Relaxed crystal structures

UIr2Ge2 (P4/nmm), relaxed in r2SCAN:
{"group": "P4/nmm", "origin": 2, "cell": {"a": 4.23, "c": 10.026}, "sites": [["U", "2c", 0.25, 0.25, 0.2545], ["Ir", "2a", 0.75, 0.25, 0], ["Ir", "2c", 0.25, 0.25, 0.628], ["Ge", "2b", 0.75, 0.25, 0.5], ["Ge", "2c", 0.25, 0.25, 0.8677]]}

UIr2Si2 (P4/nmm), relaxed in r2SCAN:
{"group": "P4/nmm", "origin": 2, "cell": {"a": 4.138, "c": 9.788}, "sites": [["U", "2c", 0.25, 0.25, 0.2563], ["Ir", "2a", 0.75, 0.25, 0], ["Ir", "2c", 0.25, 0.25, 0.6276], ["Si", "2b", 0.75, 0.25, 0.5], ["Si", "2c", 0.25, 0.25, 0.8687]]}

UPt2AlSi (P4/nmm), relaxed in r2SCAN:
{"group": "P4/nmm", "origin": 2, "cell": {"a": 4.141, "c": 10.475}, "sites": [["U", "2c", 0.25, 0.25, 0.245], ["Pt", "2a", 0.75, 0.25, 0], ["Pt", "2c", 0.25, 0.25, 0.6408], ["Al", "2b", 0.75, 0.25, 0.5], ["Si", "2c", 0.25, 0.25, 0.8692]]}

URh2Si2 (P4/nmm), relaxed in r2SCAN:
{"group": "P4/nmm", "origin": 2, "cell": {"a": 4.132, "c": 9.73}, "sites": [["U", "2c", 0.25, 0.25, 0.2561], ["Rh", "2a", 0.75, 0.25, 0], ["Rh", "2c", 0.25, 0.25, 0.6259], ["Si", "2b", 0.75, 0.25, 0.5], ["Si", "2c", 0.25, 0.25, 0.8687]]}

UIrPtSi2 (P4/nmm), relaxed in r2SCAN:
{"group": "P4/nmm", "origin": 2, "cell": {"a": 4.166, "c": 9.803}, "sites": [["U", "2c", 0.25, 0.25, 0.2499], ["Ir", "2a", 0.75, 0.25, 0], ["Pt", "2c", 0.25, 0.25, 0.624], ["Si", "2b", 0.75, 0.25, 0.5], ["Si", "2c", 0.25, 0.25, 0.869]]}

URhPtSi2 (P4/nmm), relaxed in r2SCAN:
{"group": "P4/nmm", "origin": 2, "cell": {"a": 4.175, "c": 9.777}, "sites": [["U", "2c", 0.25, 0.25, 0.2506], ["Rh", "2a", 0.75, 0.25, 0], ["Pt", "2c", 0.25, 0.25, 0.624], ["Si", "2b", 0.75, 0.25, 0.5], ["Si", "2c", 0.25, 0.25, 0.8712]]}

UIrPtAlSi (P4/nmm), relaxed in r2SCAN:
{"group": "P4/nmm", "origin": 2, "cell": {"a": 4.119, "c": 10.362}, "sites": [["U", "2c", 0.25, 0.25, 0.2426], ["Ir", "2a", 0.75, 0.25, 0], ["Pt", "2c", 0.25, 0.25, 0.645], ["Al", "2b", 0.75, 0.25, 0.5], ["Si", "2c", 0.25, 0.25, 0.8758]]}

UIr2AlSi (P4/nmm), relaxed in r2SCAN:
{"group": "P4/nmm", "origin": 2, "cell": {"a": 4.064, "c": 10.433}, "sites": [["U", "2c", 0.25, 0.25, 0.2506], ["Ir", "2a", 0.75, 0.25, 0], ["Ir", "2c", 0.25, 0.25, 0.6506], ["Al", "2b", 0.75, 0.25, 0.5], ["Si", "2c", 0.25, 0.25, 0.8769]]}

URhPtAlSi (P4/nmm), relaxed in r2SCAN:
{"group": "P4/nmm", "origin": 2, "cell": {"a": 4.123, "c": 10.322}, "sites": [["U", "2c", 0.25, 0.25, 0.2425], ["Rh", "2a", 0.75, 0.25, 0], ["Pt", "2c", 0.25, 0.25, 0.6454], ["Al", "2b", 0.75, 0.25, 0.5], ["Si", "2c", 0.25, 0.25, 0.8772]]}
